Relaxed point defects in Ta2W2O11 (R-3m)

Each is one defect in a periodic cell, named by the atoms that it adds and removes. Nearby atoms may have rearranged, and its site needn't be the most stable one. Unless it was free, the lattice is the bulk crystal's, which may come from another functional.

One interstitial Na atom (NaO121Ta22W22, charge +1), relaxed in r2SCAN+rVV10:
166
Lattice="-11.2881 -3.2586 8.3271 -2.822 -11.405 -8.3271 11.2881 -9.7757 0" pbc="T T T"
W 2.79 -17.915 -7.04
W -0.035 -13.048 -7.047
O 4.276 -17.055 -6.53
O -0.016 -14.771 -6.506
O -4.199 -12.194 -6.498
O 1.442 -12.214 -6.474
O -2.832 -9.84 -6.459
O 1.338 -17.084 -6.373
O 6.986 -17.086 -6.421
O -1.483 -12.234 -6.379
Ta 5.588 -16.292 -5.165
Ta -2.896 -11.407 -5.153
Ta 2.784 -11.397 -5.164
Ta 2.777 -21.181 -5.144
Ta -0.07 -16.277 -5.057
O 1.346 -20.333 -4.196
O 5.542 -17.925 -4.178
O -1.529 -15.451 -4.211
O 4.13 -15.5 -4.216
O 2.785 -13.029 -4.168
O -4.321 -10.576 -4.21
O 1.338 -10.615 -4.201
O 4.175 -10.576 -4.159
O -0.098 -8.176 -4.238
O 4.159 -20.391 -4.103
O -0.115 -17.907 -4.122
O -4.343 -15.452 -4.082
O 6.954 -15.471 -4.127
O 1.31 -15.429 -4.102
O -2.945 -13.021 -4.136
O -1.494 -10.604 -4.131
Ta 8.419 -14.671 -3.201
Ta 2.798 -14.643 -3.158
Ta -5.698 -9.764 -3.163
Ta -0.058 -9.782 -3.199
Ta -0.045 -19.57 -3.143
Ta -2.906 -14.638 -3.131
O 1.35 -8.937 -1.979
O -1.429 -4.136 -1.977
O -0.022 -21.142 -1.881
O -4.3 -18.769 -1.913
O 1.34 -18.764 -1.891
O -8.462 -16.236 -1.86
O -2.816 -16.246 -1.888
O 2.792 -16.229 -1.88
O -7.127 -13.863 -1.917
O -1.458 -13.862 -1.927
O 4.197 -13.889 -1.914
O 7.125 -13.861 -1.854
O 5.62 -11.351 -1.9
O -5.647 -11.343 -1.868
O -0.005 -11.319 -1.868
O -4.29 -8.983 -1.922
O -1.365 -8.97 -1.869
O 4.27 -8.975 -1.888
O -2.84 -6.451 -1.89
O -1.381 -18.798 -1.81
O 4.269 -18.755 -1.834
O -9.861 -13.914 -1.828
O -4.195 -13.88 -1.777
O 1.466 -13.849 -1.832
O 2.814 -6.412 -1.845
W -2.851 -17.929 -1.26
W 2.79 -17.913 -1.257
W -11.329 -13.055 -1.256
W -0.018 -13.012 -1.267
W 5.644 -13.031 -1.273
W -2.841 -8.137 -1.277
W 2.801 -8.135 -1.305
W -0.007 -3.28 -1.302
W -5.688 -13.024 -1.247
O -2.938 -21.214 -0.493
O -11.374 -16.308 -0.451
O -5.701 -16.299 -0.478
O -0.05 -16.31 -0.491
O -8.521 -11.416 -0.484
O -2.848 -11.403 -0.483
O 2.766 -11.382 -0.479
O 8.384 -11.416 -0.468
O -5.683 -6.508 -0.478
O -0.067 -6.499 -0.448
O 5.452 -6.467 -0.44
Na 2.963 -4.891 -0.01
O -8.644 -18.005 0.428
O 2.748 -8.14 0.428
O -0.065 -3.272 0.429
O -2.895 -17.915 0.47
O 2.761 -17.908 0.472
O -11.365 -13.052 0.474
O -5.754 -13.012 0.482
O -0.062 -13.025 0.463
O 5.617 -13.023 0.456
O -2.862 -8.138 0.454
O 8.426 -8.142 0.453
W -2.871 -21.196 1.236
W -0.02 -16.28 1.238
W -8.488 -11.403 1.246
W -2.827 -11.393 1.246
W -5.673 -16.281 1.252
W 2.796 -11.376 1.251
W 8.43 -11.409 1.263
W -5.653 -6.507 1.252
W -0.01 -6.498 1.283
O -1.38 -20.332 1.758
O -4.204 -15.422 1.827
O 1.449 -15.413 1.8
O -7.008 -10.566 1.819
O -1.359 -10.543 1.833
O 4.259 -10.518 1.831
O -4.168 -5.676 1.832
O 1.504 -5.654 1.788
O -5.677 -17.961 1.884
O -0.01 -17.957 1.882
O -7.133 -15.441 1.872
O -1.48 -15.441 1.862
O -8.513 -13.084 1.876
O -2.842 -13.073 1.869
O 2.82 -13.063 1.879
O 6.987 -10.567 1.924
O -9.934 -10.542 1.876
O -4.283 -10.542 1.876
O 1.341 -10.542 1.891
O -5.666 -8.193 1.867
O -0.002 -8.177 1.904
O 5.65 -8.198 1.883
O -7.102 -5.659 1.892
O -2.834 -3.316 1.883
O -1.429 -5.639 1.96
Ta -2.855 -14.669 3.143
Ta 2.782 -14.641 3.134
Ta -11.373 -9.803 3.11
Ta -5.662 -9.785 3.138
Ta -0.036 -9.773 3.171
Ta -2.874 -4.879 3.186
O -1.524 -18.781 4.075
O -2.883 -16.301 4.131
O -4.281 -13.854 4.126
O 1.36 -13.839 4.115
O -5.679 -11.407 4.138
O -7.144 -9 4.09
O -1.486 -8.964 4.121
O -8.583 -6.534 4.102
O -4.319 -4.066 4.124
O -1.462 -13.854 4.159
O -0.061 -11.402 4.158
O 5.527 -11.411 4.164
O -9.989 -8.995 4.188
O 1.348 -8.961 4.203
O -4.319 -8.941 4.191
O -2.907 -6.516 4.168
O -7.122 -4.114 4.208
Ta -8.534 -8.163 5.038
Ta -5.668 -13.037 5.132
Ta -0.042 -13.039 5.135
Ta -2.86 -8.15 5.147
Ta -5.702 -3.261 5.159
O -0.001 -14.638 6.399
O -4.304 -12.254 6.426
O 1.331 -12.264 6.429
O -2.85 -9.745 6.418
O -7.124 -7.355 6.355
O -1.375 -12.288 6.466
O -9.781 -7.386 6.522
O -4.187 -7.384 6.505
W -2.838 -11.424 7.049
W -5.671 -6.533 7.029
